Computed properties of BaMgAg5P2 (P4/mmm)

This crystal was derived from BaMgPd5P2 (P4/mmm; itself a constructed crystal) by replacing Pd by Ni, then replacing Ni by Ag.

Method
The geometry is from PBEsol (GPAW, 650 eV cutoff) under symmetry constraints. Single-point runs followed with the hybrid HSE06 (VASP). Values from the machine-learned potential MACE-MPA-0 follow a separate relaxation.

Computing times, on virtual CPUs of a shared AMD EPYC server
Method | k-points | One run
PBEsol (GPAW) | 8×8×4 | 1.8 min on 8 CPUs
r2SCAN (VASP) | 8×8×4 | not given
HSE06 (VASP) | 8×8×4 | not given
MACE-MPA-0 | n/a | under 1 s on 1 CPU
One run is the wall time to compute the 9-atom cell from scratch, at fixed geometry with those k-points, plus any analysis of its bands, orbitals and charges, which differs between methods. HSE06 (VASP) takes its exact exchange from every second k-point along each axis.

The formation energy's elemental references include orthorhombic P. HSE06 tends to make a metal's bands too wide and its moments too large, so a GGA is often nearer to measurement. The density of states is a broadened average over interpolated bands, and can be 20% or more from the value at the Fermi level itself.

Structure
The crystal is tetragonal (P4/mmm). Its primitive cell in extended XYZ format, in Å:
9
Lattice="3.0193 0 3.0193 3.0193 0 -3.0193 0 9.5191 0" pbc="T T T"
Mg 0 4.76 0
P 3.019 1.456 0
P 3.019 8.063 0
Ag 3.019 4.76 0
Ag 1.51 2.846 -1.51
Ag 1.51 6.673 -1.51
Ag 1.51 2.846 1.51
Ag 1.51 6.673 1.51
Ba 0 0 0

Stability
At 0 K, MACE-MPA-0 finds no imaginary vibration in a supercell of 36 atoms.

Properties
Property | Method and value
Formation energy (eV/atom) | PBEsol gives −0.335, MACE-MPA-0 gives −0.311
Volume per atom (Å³) | PBEsol gives 19.28, MACE-MPA-0 gives 19.90
Bulk modulus (GPa) | MACE-MPA-0 gives 67
Density of states at E_F (states/eV per atom) | PBEsol gives 0.29, HSE06 gives 0.19

It has no band gap in PBEsol. It has none in HSE06 either. With 10×10×5 k-points in place of 8×8×4, PBEsol gives a density of states at E_F of 0.32 states/eV per atom.